Relaxed structures from a DFT study of these cases:
- an In dangling bond (backed by two P and one O) near the interface of Al2O3 on In-terminated InP(001)
- an In dangling bond (backed by two P and one O) with added H near the interface of Al2O3 on In-terminated InP(001)

They can include metastable forms and reference structures, such as a clean host or a free molecule. Learned potentials proposed many of the starting structures, and made any amorphous part.

A periodic cell (Al58H3In56O98P48, charge +1), relaxed in r2SCAN:
263
Lattice="11.8136 0 0 0 11.8136 0 0.3338 0.4991 31.6408" pbc="T T T"
In 0.511 0.141 0.055
In 8.983 3.044 0.123
In 11.507 6.286 0.148
O 7.886 10.859 0.098
In 2.753 3.306 0.188
In 6.056 0.046 0.405
In 8.918 9.232 0.878
In 2.938 9.085 0.991
P 4.505 4.764 1.52
P 7.402 1.783 1.683
P 10.278 4.645 1.679
P 7.306 7.496 1.747
P 1.542 1.728 1.806
P 1.351 7.409 1.83
P 10.638 10.788 1.835
P 4.548 10.647 2.027
In 5.878 3.286 3.103
In 8.957 0.312 3.17
In 11.814 3.205 3.16
In 3.062 6.079 3.192
In 8.841 6.102 3.219
In 5.975 8.997 3.345
In 0.038 9.117 3.279
In 2.972 0.345 3.358
P 4.537 1.792 4.726
P 10.357 1.782 4.726
P 1.54 4.629 4.668
P 7.359 4.654 4.701
P 10.351 7.595 4.689
P 7.496 10.583 4.668
P 4.414 7.595 4.766
P 1.542 10.576 4.759
In 5.995 0.239 6.145
In 0.068 6.139 6.121
In 11.832 0.255 6.156
In 2.998 3.198 6.187
In 8.849 3.212 6.173
In 5.942 6.14 6.198
In 3.001 9.13 6.229
In 8.922 9.1 6.174
P 10.351 4.7 7.612
P 1.501 7.638 7.649
P 1.522 1.71 7.66
P 7.431 1.71 7.685
P 4.473 4.66 7.687
P 7.421 7.641 7.658
P 4.505 10.606 7.673
P 10.384 10.582 7.662
In 11.763 3.151 9.044
In 2.98 0.226 9.139
In 8.916 0.234 9.144
In 5.984 3.219 9.148
In 3.043 6.216 9.078
In 8.916 6.178 9.12
In 5.958 9.111 9.144
In 11.844 9.105 9.135
P 1.288 4.885 10.416
P 4.528 1.679 10.607
P 10.397 1.703 10.639
P 7.469 4.689 10.617
P 4.501 7.607 10.635
P 10.376 7.639 10.637
P 1.512 10.568 10.623
P 7.457 10.558 10.627
H 2.093 3.999 11.18
In 6.036 0.227 12.11
In 11.858 0.207 12.125
In 8.94 3.217 12.093
In 6.027 6.166 12.11
In 2.975 9.063 12.062
In 8.911 9.095 12.122
In 11.79 6.208 12.203
In 3.358 2.876 12.457
P 4.471 10.543 13.473
P 1.473 1.748 13.628
P 7.471 1.773 13.572
P 4.556 4.709 13.645
P 1.526 7.646 13.632
P 7.504 7.593 13.645
P 10.359 10.561 13.621
P 10.396 4.639 13.65
In 6.001 9.177 14.976
In 3.036 12.016 14.955
In 8.925 0.302 15.08
In 6.005 3.18 15.14
In 2.983 6.129 15.086
In 11.767 9.033 15.135
In 11.839 3.217 15.227
In 8.957 6.089 15.191
P 4.622 7.586 16.441
P 1.413 10.722 16.396
P 4.641 1.471 16.453
P 7.286 10.776 16.471
P 1.568 4.705 16.623
P 10.414 1.641 16.675
P 7.465 4.587 16.681
P 10.495 7.457 16.751
In 2.988 9.107 17.474
In 8.822 9.131 17.559
In 3.044 2.924 17.673
In 6.321 6.44 17.986
In 0.331 0.413 18.212
In 8.863 2.98 18.213
O 1.479 7.959 18.357
In 6.037 0.345 18.484
In 0.47 6.171 18.5
O 7.287 8.126 18.603
O 1.491 2.029 18.781
O 7.771 1.399 19.151
O 4.433 3.313 19.153
H 9.639 4.073 19.302
O 2.652 10.156 19.308
O 8.595 10.257 19.363
O 4.283 0.681 19.747
O 3.335 5.98 19.664
Al 1.283 9.007 19.747
O 5.607 10.255 19.803
O 0.668 4.586 19.918
Al 7.116 9.304 19.932
Al 4.561 4.818 20.003
O 6.037 5.822 19.973
O 11.382 9.336 19.977
O 11.519 11.781 20.126
Al 1.083 2.906 20.247
Al 10.07 10.664 20.339
Al 3.946 10.847 20.33
O 11.689 6.932 20.621
Al 4.344 2.223 20.751
Al 7.922 1.409 20.969
O 11.362 2.464 20.997
O 6.21 2.164 21.121
Al 3.037 6.793 21.145
O 2.225 8.316 21.09
O 2.561 2.919 21.224
O 9.487 0.446 21.342
Al 0.393 5.484 21.409
O 7.112 8.234 21.386
Al 6.155 6.712 21.549
Al 10.921 8.33 21.494
O 4.71 4.003 21.586
O 9.525 9.539 21.605
O 8.486 3.054 21.695
Al 11.327 0.808 21.831
O 3.146 10.628 21.985
Al 10.211 3.251 22.134
Al 6.646 3.665 22.128
O 2.061 5.634 22.134
O 4.49 6.893 22.136
O 7.253 11.935 22.135
O 4.228 1.148 22.337
O 10.869 4.879 22.406
O 1.204 0.893 22.55
Al 3.016 4.059 22.594
O 6.866 5.429 22.554
O 9.818 7.377 22.625
Al 2.118 9.238 22.623
Al 8.427 8.561 22.683
O 0.298 9.051 22.667
Al 5.902 1.048 22.817
Al 8.899 11.509 23.02
Al 2.811 12.106 23.005
O 10.794 11.455 23.223
O 10.926 2.268 23.43
O 6.434 2.661 23.572
Al 10.183 6.016 23.655
O 1.557 3.71 23.76
O 2.837 8.086 23.785
O 4.098 4.725 23.874
O 8.495 9.973 23.863
Al 0.997 2.021 23.963
Al 3.767 6.543 23.984
O 7.563 7.695 24.019
Al 11.727 10.21 23.978
O 8.752 1.113 24.153
O 1.747 10.325 24.228
Al 7.154 6.012 24.255
O 8.867 5.183 24.445
O 2.742 1.212 24.545
O 6.082 0.419 24.583
O 11.666 6.349 24.59
Al 7.25 1.732 24.811
Al 1.125 5.089 24.87
O 5.274 6.835 24.851
Al 10.227 1.623 25.095
Al 8.128 8.945 25.293
Al 2.359 8.964 25.251
O 12.014 1.415 25.412
Al 4.984 4.513 25.385
O 6.719 4.743 25.419
O 2.562 5.94 25.385
O 10.95 9.551 25.41
O 6.32 9.556 25.579
O 9.4 7.578 25.751
Al 8.453 4.121 25.895
Al 11.321 7.755 25.872
O 10.151 3.307 25.966
Al 5.371 8.155 26.048
Al 3.648 1.368 26.064
O 4.57 2.93 26.13
Al 6.037 11.227 26.054
O 7.759 2.493 26.257
O 1.203 8.305 26.381
O 3.692 8.735 26.361
O 9.683 0.456 26.483
O 0.996 4.262 26.45
O 4.522 11.785 26.744
O 8.549 9.714 26.899
Al 10.226 10.51 26.883
Al 0.714 0.96 26.995
O 4.463 5.299 27.001
Al 2.583 5.067 27.141
Al 11.363 3.576 27.235
O 11.059 6.519 27.191
Al 9.294 6.632 27.234
O 6.533 7.442 27.237
O 12.029 11.157 27.232
O 2.353 1.422 27.309
O 8.612 5.035 27.436
O 6.896 12.075 27.399
Al 8.383 1.278 27.59
Al 2.564 8.067 27.745
Al 4.784 3.622 27.892
O 11.505 1.983 28.044
O 1.896 6.406 28.106
Al 5.526 6.309 28.254
Al 7.631 8.847 28.255
O 3.042 3.775 28.372
O 10.78 9.416 28.416
Al 12.055 6.119 28.55
O 4.127 7.525 28.535
Al 5.352 12.14 28.525
O 4.86 2.051 28.621
O 6.13 4.61 28.641
O 6.061 9.678 28.618
O 8.816 7.464 28.658
O 8.546 2.665 28.768
O 11.633 4.418 28.815
Al 0.383 10.35 28.765
Al 3.041 1.902 28.936
Al 7.86 4.245 28.902
O 1.973 9.506 28.852
O 9.191 12.108 29.025
O 3.656 11.931 29.337
Al 10.635 1.209 29.413
Al 5.146 8.543 29.559
Al 9.991 8.387 29.674
O 11.452 7.104 29.798
O 8.45 9.529 29.773
O 6.104 7.086 29.915
O 11.778 11.701 29.89
Al 2.994 10.487 29.967
Al 8.021 11.2 29.985
O 6.422 12.013 30.006
O 1.726 2.151 30.15
Al 0.547 3.487 30.163
O 8.111 4.835 30.605
O 10.9 2.469 30.725
O 4.149 9.359 30.709
H 4.296 2.991 30.864
O 1.263 4.74 31.181
O 10.366 8.433 31.428
O 2.096 10.829 31.433
In 6.788 6.214 31.627

A periodic cell (Al58H3In56O98P48, charge +1), relaxed in r2SCAN:
263
Lattice="11.8136 0 0 0 11.8136 0 0.3338 0.4991 31.6408" pbc="T T T"
In 0.517 0.135 0.056
In 8.992 3.042 0.124
O 7.891 10.854 0.102
In 2.764 3.295 0.194
In 11.512 6.285 0.15
In 6.06 0.044 0.407
In 8.924 9.228 0.88
In 2.942 9.077 0.992
P 4.521 4.749 1.529
P 7.412 1.778 1.683
P 10.292 4.639 1.682
P 1.554 1.713 1.812
P 1.359 7.399 1.834
P 7.319 7.485 1.751
P 10.649 10.777 1.84
P 4.555 10.639 2.026
In 5.904 3.281 3.118
In 8.965 0.306 3.167
In 11.834 3.201 3.162
In 3.07 6.061 3.194
In 8.856 6.094 3.227
In 5.984 8.991 3.341
In 0.048 9.106 3.288
In 2.98 0.328 3.369
P 4.549 1.783 4.726
P 10.369 1.776 4.716
P 1.557 4.615 4.683
P 7.388 4.647 4.723
P 10.369 7.579 4.702
P 7.51 10.572 4.666
P 4.425 7.583 4.755
P 1.552 10.557 4.776
In 6.007 0.229 6.136
In 0.085 6.124 6.143
In 11.836 0.255 6.152
In 3.023 3.183 6.206
In 8.907 3.218 6.192
In 5.949 6.139 6.197
In 3.001 9.082 6.237
In 8.934 9.092 6.175
P 1.523 1.692 7.66
P 7.472 1.687 7.665
P 4.5 4.662 7.694
P 10.412 4.675 7.666
P 1.526 7.592 7.688
P 7.441 7.629 7.662
P 4.527 10.568 7.652
P 10.402 10.568 7.662
In 8.964 0.246 9.141
In 6.084 3.236 9.109
In 11.881 3.19 9.145
In 8.943 6.169 9.122
In 5.952 9.075 9.143
In 11.852 9.078 9.135
In 2.95 11.94 9.091
In 3.01 6.125 9.16
H 3.553 2.692 9.645
P 4.324 1.856 10.501
P 10.419 1.71 10.642
P 7.479 4.711 10.638
P 4.499 7.592 10.634
P 10.391 7.624 10.646
P 1.484 10.558 10.64
P 7.461 10.565 10.599
P 1.494 4.705 10.655
In 2.96 9.04 12.043
In 8.978 3.241 12.079
In 5.992 6.158 12.142
In 8.922 9.078 12.124
In 11.854 0.229 12.16
In 2.924 3.275 12.2
In 11.849 6.165 12.163
In 6.218 11.892 12.321
P 4.43 10.557 13.469
P 1.467 1.782 13.622
P 7.483 1.834 13.59
P 4.491 4.689 13.609
P 7.488 7.604 13.643
P 1.513 7.657 13.636
P 10.34 10.569 13.625
P 10.398 4.666 13.654
In 3.024 0.279 14.935
In 5.989 9.178 14.987
In 8.933 0.314 15.106
In 5.921 3.206 15.118
In 2.991 6.144 15.074
In 11.758 9.043 15.137
In 11.825 3.214 15.217
In 8.947 6.101 15.191
P 1.409 10.752 16.37
P 4.636 1.478 16.465
P 4.605 7.606 16.451
P 7.275 10.785 16.471
P 1.564 4.714 16.609
P 10.402 1.664 16.695
P 7.43 4.591 16.654
P 10.49 7.464 16.753
In 2.968 9.139 17.465
In 8.817 9.136 17.559
In 3.032 2.939 17.672
In 6.316 6.446 17.981
In 0.331 0.413 18.211
In 8.829 3.002 18.209
O 1.475 7.972 18.351
In 6.031 0.349 18.491
In 0.492 6.17 18.497
O 7.281 8.131 18.601
O 1.485 2.032 18.782
O 7.764 1.404 19.152
O 4.426 3.317 19.153
H 9.593 4.101 19.301
O 2.636 10.17 19.309
O 8.587 10.263 19.362
O 3.322 5.981 19.664
Al 1.276 9.01 19.748
O 4.278 0.684 19.75
O 5.599 10.258 19.803
O 0.663 4.587 19.919
Al 7.109 9.307 19.932
Al 4.553 4.822 20.002
O 6.028 5.829 19.968
O 11.374 9.338 19.975
O 11.516 11.783 20.125
Al 1.078 2.908 20.248
Al 10.065 10.667 20.338
Al 3.938 10.85 20.331
O 11.696 6.939 20.621
Al 4.339 2.227 20.752
Al 7.919 1.412 20.97
O 11.357 2.465 20.998
O 6.206 2.167 21.122
Al 3.032 6.796 21.147
O 2.226 8.323 21.088
O 2.556 2.921 21.225
O 9.484 0.448 21.343
Al 0.391 5.487 21.409
O 7.108 8.236 21.386
Al 6.151 6.714 21.547
Al 10.918 8.332 21.492
O 4.706 4.007 21.585
O 9.521 9.541 21.604
O 8.482 3.056 21.697
Al 11.324 0.808 21.83
O 3.144 10.631 21.987
Al 10.208 3.253 22.136
Al 6.643 3.667 22.128
O 2.058 5.636 22.136
O 4.486 6.893 22.136
O 7.25 11.938 22.135
O 4.225 1.152 22.339
O 10.866 4.882 22.405
O 1.201 0.895 22.55
Al 3.013 4.062 22.595
O 6.864 5.432 22.553
O 9.817 7.379 22.624
Al 2.117 9.24 22.623
Al 8.424 8.563 22.683
O 0.296 9.055 22.664
Al 5.899 1.051 22.817
Al 8.896 11.51 23.02
Al 2.808 12.109 23.005
O 10.792 11.457 23.223
O 10.924 2.271 23.432
O 6.432 2.663 23.574
Al 10.181 6.019 23.655
O 1.556 3.711 23.761
O 2.835 8.086 23.784
O 4.097 4.725 23.875
O 8.494 9.974 23.863
Al 0.994 2.023 23.964
Al 3.766 6.544 23.985
O 7.564 7.695 24.019
Al 11.725 10.211 23.978
O 8.75 1.114 24.154
O 1.744 10.324 24.229
Al 7.151 6.012 24.255
O 8.865 5.184 24.445
O 2.74 1.211 24.547
O 6.081 0.42 24.583
O 11.665 6.35 24.59
Al 7.248 1.733 24.811
O 5.275 6.837 24.85
Al 1.124 5.09 24.871
Al 10.226 1.623 25.096
Al 8.129 8.944 25.294
Al 2.358 8.964 25.252
O 12.013 1.415 25.413
Al 4.985 4.507 25.384
O 6.719 4.743 25.418
O 2.561 5.94 25.386
O 10.95 9.55 25.409
O 6.322 9.555 25.58
O 9.401 7.577 25.752
Al 8.453 4.12 25.895
Al 11.321 7.754 25.873
O 10.151 3.307 25.969
Al 5.371 8.154 26.049
Al 3.649 1.364 26.064
O 4.571 2.926 26.13
Al 6.038 11.226 26.053
O 7.758 2.492 26.258
O 1.203 8.304 26.382
O 3.692 8.734 26.36
O 9.684 0.455 26.483
O 0.997 4.261 26.451
O 4.523 11.781 26.744
O 8.551 9.712 26.9
Al 10.227 10.509 26.883
Al 0.715 0.958 26.995
O 4.464 5.294 27
Al 2.585 5.064 27.142
Al 11.365 3.574 27.237
O 11.06 6.517 27.191
Al 9.294 6.63 27.235
O 6.535 7.44 27.237
O 12.029 11.155 27.232
O 2.354 1.417 27.31
O 8.612 5.034 27.437
O 6.897 12.072 27.399
Al 8.384 1.276 27.59
Al 2.566 8.064 27.745
Al 4.786 3.618 27.892
O 11.507 1.98 28.044
O 1.898 6.403 28.106
Al 5.529 6.305 28.253
Al 7.634 8.845 28.256
O 3.044 3.771 28.372
O 10.783 9.412 28.416
Al 12.057 6.116 28.55
O 4.13 7.522 28.532
Al 5.355 12.135 28.526
O 4.862 2.046 28.62
O 6.132 4.606 28.64
O 6.064 9.674 28.62
O 8.818 7.461 28.66
O 8.55 2.663 28.768
O 11.639 4.415 28.818
Al 0.386 10.347 28.765
Al 3.044 1.896 28.936
Al 7.862 4.242 28.903
O 1.976 9.502 28.852
O 9.194 12.105 29.026
O 3.66 11.925 29.338
Al 10.639 1.207 29.414
Al 5.149 8.537 29.56
Al 9.995 8.384 29.674
O 11.455 7.099 29.799
O 8.454 9.527 29.774
O 6.104 7.08 29.916
O 11.781 11.697 29.891
Al 2.998 10.481 29.968
Al 8.026 11.197 29.988
O 6.426 12.011 30.007
O 1.731 2.144 30.152
Al 0.555 3.483 30.165
O 8.116 4.831 30.606
O 10.906 2.466 30.726
O 4.152 9.352 30.709
H 4.305 2.978 30.871
O 1.274 4.731 31.186
O 10.372 8.431 31.428
O 2.099 10.821 31.434
In 6.794 6.209 31.629

A periodic cell (Al58H3In56O98P48, charge +1), relaxed in r2SCAN:
263
Lattice="11.8136 0 0 0 11.8136 0 0.3338 0.4991 31.6408" pbc="T T T"
In 0.512 0.141 0.056
In 8.983 3.042 0.123
In 11.51 6.284 0.148
O 7.888 10.858 0.099
In 2.755 3.307 0.196
In 6.057 0.046 0.407
In 8.92 9.232 0.878
In 2.941 9.087 0.993
P 4.51 4.762 1.528
P 7.404 1.782 1.686
P 10.283 4.643 1.677
P 7.309 7.495 1.75
P 1.542 1.725 1.81
P 1.355 7.407 1.828
P 10.64 10.785 1.838
P 4.55 10.649 2.03
In 5.883 3.284 3.113
In 8.958 0.31 3.172
In 11.813 3.203 3.164
In 3.066 6.08 3.197
In 8.848 6.099 3.218
In 5.978 8.999 3.347
In 0.042 9.111 3.278
In 2.975 0.346 3.365
P 4.533 1.797 4.736
P 10.359 1.777 4.731
P 1.54 4.63 4.669
P 7.377 4.649 4.704
P 10.356 7.59 4.692
P 7.499 10.583 4.673
P 4.422 7.594 4.769
P 1.548 10.565 4.758
In 5.996 0.241 6.148
In 0.072 6.136 6.127
In 11.839 0.245 6.152
In 2.993 3.207 6.202
In 8.857 3.203 6.188
In 5.957 6.135 6.192
In 3.013 9.13 6.235
In 8.927 9.097 6.174
P 10.362 4.699 7.63
P 1.504 1.706 7.657
P 7.421 1.715 7.694
P 4.477 4.686 7.681
P 1.499 7.642 7.656
P 7.427 7.644 7.662
P 4.504 10.615 7.679
P 10.382 10.582 7.665
In 8.904 0.229 9.143
In 11.74 3.136 9.072
In 8.894 6.152 9.12
In 3.055 6.258 9.091
In 5.968 9.124 9.143
In 11.87 9.132 9.135
In 3.004 0.265 9.151
In 5.939 3.198 9.159
H 2.469 3.707 9.681
P 1.64 4.553 10.471
P 7.434 4.691 10.618
P 4.516 7.63 10.644
P 10.401 7.616 10.613
P 1.51 10.602 10.626
P 7.453 10.564 10.639
P 4.483 1.721 10.666
P 10.376 1.688 10.652
In 2.983 9.098 12.042
In 6.003 0.259 12.107
In 8.904 3.21 12.071
In 5.997 6.158 12.138
In 8.909 9.091 12.123
In 11.858 0.227 12.157
In 3.038 3.174 12.205
In 11.649 6.352 12.392
P 4.478 10.545 13.478
P 1.485 1.77 13.618
P 7.468 1.77 13.577
P 4.51 4.681 13.612
P 7.508 7.585 13.644
P 1.565 7.667 13.648
P 10.359 10.552 13.622
P 10.38 4.599 13.659
In 3.05 0.245 14.919
In 6.006 9.176 14.976
In 8.923 0.3 15.08
In 5.958 3.175 15.098
In 3.02 6.112 15.095
In 11.857 3.18 15.234
In 8.942 6.086 15.209
In 11.769 9.055 15.163
P 1.435 10.745 16.382
P 4.642 1.471 16.458
P 4.626 7.595 16.45
P 7.288 10.772 16.472
P 1.569 4.705 16.618
P 10.406 1.635 16.683
P 7.437 4.571 16.661
P 10.502 7.451 16.753
In 2.991 9.123 17.473
In 8.826 9.128 17.56
In 3.042 2.922 17.672
In 6.326 6.435 17.983
In 0.333 0.408 18.212
In 8.849 2.982 18.206
O 1.481 7.969 18.351
In 6.036 0.344 18.482
In 0.499 6.167 18.506
O 7.294 8.119 18.604
O 1.49 2.026 18.782
O 7.768 1.397 19.152
O 4.429 3.314 19.154
H 9.616 4.083 19.292
O 2.647 10.164 19.309
O 8.594 10.255 19.363
O 4.285 0.681 19.75
O 3.321 5.978 19.666
Al 1.282 9.01 19.746
O 5.605 10.251 19.8
O 0.667 4.582 19.923
Al 7.115 9.301 19.93
Al 4.553 4.819 20.003
O 6.028 5.825 19.97
O 11.379 9.332 19.973
O 11.521 11.777 20.127
Al 1.082 2.902 20.249
Al 10.069 10.662 20.339
Al 3.946 10.847 20.332
O 11.699 6.932 20.623
Al 4.344 2.224 20.752
Al 7.921 1.409 20.969
O 11.361 2.46 20.997
O 6.21 2.166 21.122
Al 3.033 6.795 21.148
O 2.227 8.321 21.088
O 2.56 2.917 21.227
O 9.486 0.444 21.342
Al 0.394 5.481 21.412
O 7.111 8.233 21.385
Al 6.153 6.712 21.547
Al 10.922 8.328 21.492
O 4.708 4.005 21.586
O 9.526 9.537 21.605
O 8.486 3.053 21.696
Al 11.326 0.805 21.831
O 3.148 10.629 21.987
Al 10.21 3.249 22.134
Al 6.646 3.665 22.128
O 2.061 5.634 22.139
O 4.488 6.892 22.136
O 7.252 11.936 22.135
O 4.229 1.15 22.339
O 10.868 4.877 22.407
O 1.203 0.892 22.551
Al 3.016 4.058 22.596
O 6.866 5.43 22.553
O 9.818 7.375 22.623
Al 2.119 9.24 22.623
Al 8.427 8.56 22.682
O 0.298 9.053 22.664
Al 5.902 1.049 22.818
Al 8.898 11.509 23.02
Al 2.811 12.108 23.005
O 10.793 11.455 23.224
O 10.926 2.268 23.431
O 6.435 2.662 23.573
Al 10.182 6.015 23.655
O 1.557 3.709 23.761
O 2.836 8.085 23.784
O 4.098 4.724 23.876
O 8.494 9.973 23.862
Al 0.996 2.02 23.964
Al 3.766 6.542 23.984
O 7.563 7.694 24.019
Al 11.726 10.209 23.978
O 8.751 1.113 24.154
O 1.745 10.323 24.229
Al 7.154 6.011 24.255
O 8.866 5.182 24.445
O 2.742 1.211 24.546
O 6.082 0.419 24.584
O 11.666 6.349 24.59
Al 7.25 1.732 24.812
Al 1.125 5.089 24.871
O 5.274 6.835 24.851
Al 10.227 1.622 25.096
Al 8.128 8.944 25.293
Al 2.358 8.962 25.251
O 12.014 1.414 25.413
Al 4.985 4.512 25.386
O 6.719 4.743 25.419
O 2.561 5.94 25.385
O 10.95 9.55 25.409
O 6.32 9.555 25.579
O 9.4 7.577 25.751
Al 8.453 4.12 25.896
Al 11.32 7.753 25.872
O 10.151 3.306 25.968
Al 5.37 8.154 26.048
Al 3.649 1.367 26.064
O 4.571 2.929 26.131
Al 6.037 11.227 26.054
O 7.758 2.492 26.258
O 1.202 8.304 26.382
O 3.692 8.734 26.361
O 9.683 0.455 26.483
O 0.997 4.261 26.451
O 4.522 11.784 26.745
O 8.549 9.713 26.899
Al 10.226 10.509 26.883
Al 0.714 0.959 26.996
O 4.463 5.298 27.001
Al 2.583 5.066 27.142
Al 11.364 3.575 27.236
O 11.058 6.518 27.191
Al 9.293 6.632 27.235
O 6.532 7.441 27.238
O 12.029 11.156 27.232
O 2.353 1.421 27.309
O 8.612 5.035 27.437
O 6.896 12.074 27.4
Al 8.383 1.277 27.591
Al 2.564 8.066 27.746
Al 4.784 3.621 27.893
O 11.506 1.981 28.044
O 1.897 6.405 28.106
Al 5.526 6.309 28.255
Al 7.631 8.846 28.256
O 3.042 3.774 28.373
O 10.78 9.415 28.416
Al 12.055 6.118 28.549
O 4.127 7.524 28.535
Al 5.352 12.139 28.526
O 4.86 2.05 28.622
O 6.13 4.609 28.641
O 6.062 9.677 28.619
O 8.816 7.463 28.659
O 8.546 2.665 28.77
O 11.635 4.417 28.817
Al 0.384 10.349 28.765
Al 3.041 1.901 28.937
Al 7.859 4.244 28.904
O 1.974 9.505 28.853
O 9.191 12.107 29.026
O 3.657 11.929 29.337
Al 10.636 1.208 29.414
Al 5.146 8.542 29.561
Al 9.992 8.386 29.674
O 11.453 7.103 29.797
O 8.451 9.529 29.774
O 6.103 7.084 29.916
O 11.779 11.7 29.891
Al 2.995 10.486 29.968
Al 8.022 11.2 29.986
O 6.422 12.013 30.007
O 1.728 2.149 30.151
Al 0.549 3.486 30.165
O 8.111 4.834 30.606
O 10.901 2.468 30.725
O 4.15 9.359 30.71
H 4.298 2.991 30.872
O 1.266 4.739 31.182
O 10.368 8.431 31.428
O 2.097 10.828 31.434
In 6.79 6.214 31.629
